Relaxed point defects in Ni3Si2 (Cmcm)

Each is one defect in a periodic cell, named by the atoms that it adds and removes. Nearby atoms may have rearranged, and its site needn't be the most stable one. Unless it was free, the lattice is the bulk crystal's, which may come from another functional.

One interstitial Cl atom (ClNi48Si32), relaxed in r2SCAN with the lattice free:
81
Lattice="5.9057 5.355 6.932 -6.1107 5.5862 6.9319 -5.9058 -5.355 6.9319" pbc="T T T"
Ni -2.04 1.276 3.066
Ni -2.108 -1.182 3.874
Ni 0.022 2.458 3.934
Ni -3.65 -2.622 5.141
Si -1.328 0.648 5.238
Ni -2.404 2.65 5.241
Ni 2.256 2.733 5.232
Ni -3.745 0.169 5.362
Ni -1.927 -1.313 6.483
Ni 0.016 2.601 6.507
Ni 3.798 4.173 6.499
Ni -3.937 4.307 6.517
Si -4.194 1.974 6.651
Si 1.541 4.309 6.861
Si -4.007 -1.855 7.237
Si -1.845 3.661 7.24
Ni -2.081 1.29 7.348
Ni -6.091 3.126 7.321
Si -5.857 -3.846 8.653
Ni -5.936 -1.61 8.653
Si -1.367 -0.605 8.653
Ni -3.684 -0.152 8.653
Cl -5.938 0.498 8.653
Si 0.288 1.759 8.653
Ni -3.626 2.905 8.653
Ni 2.38 3.289 8.653
Ni -0.009 4.195 8.653
Si 4.424 4.686 8.653
Si -4.71 4.878 8.653
Ni -2.268 5.419 8.653
Ni 2.004 5.725 8.653
Si -0.165 6.504 8.653
Ni -2.081 1.29 9.958
Ni -6.091 3.126 9.984
Ni -3.975 6.772 9.995
Si -4.007 -1.855 10.068
Si -1.845 3.661 10.065
Si -7.762 -1.749 10.218
Si 1.541 4.309 10.444
Ni -6.081 5.562 10.413
Si -1.824 7.033 10.564
Si -4.194 1.974 10.654
Si 1.767 7.215 10.685
Ni -1.927 -1.313 10.823
Ni 0.016 2.601 10.798
Ni -3.937 4.307 10.788
Si -7.842 2.132 11.112
Si -5.95 -0.92 11.939
Ni -3.745 0.169 11.943
Ni -8.062 0.015 12.047
Si -1.328 0.648 12.067
Si -10.488 0.827 12.092
Ni -5.951 1.398 12.128
Ni -2.404 2.651 12.064
Si -6 3.913 12.137
Si -4.582 6.182 12.145
Ni -0.046 6.753 12.109
Si -0.094 9.268 12.1
Ni -2.156 5.37 12.19
Si -0.045 4.435 12.298
Si -1.936 7.487 13.125
Ni 0.022 2.458 13.371
Ni -3.972 4.257 13.427
Si -4.139 1.86 13.552
Si -7.729 1.678 13.673
Ni -6.009 5.647 13.917
Si -1.857 3.606 14.019
Ni -2.04 1.276 14.239
Ni -9.881 1.417 14.242
Ni -5.981 3.018 14.277
Ni -3.776 6.755 14.274
Ni -8.306 2.87 15.584
Ni -3.575 2.863 15.584
Si -4.621 4.863 15.584
Ni -2.273 5.133 15.584
Si -1.944 7.582 15.584
Ni -5.981 3.018 16.892
Ni -3.776 6.755 16.895
Ni -6.009 5.647 17.252
Ni -3.972 4.257 17.742
Ni -6.081 5.562 20.755
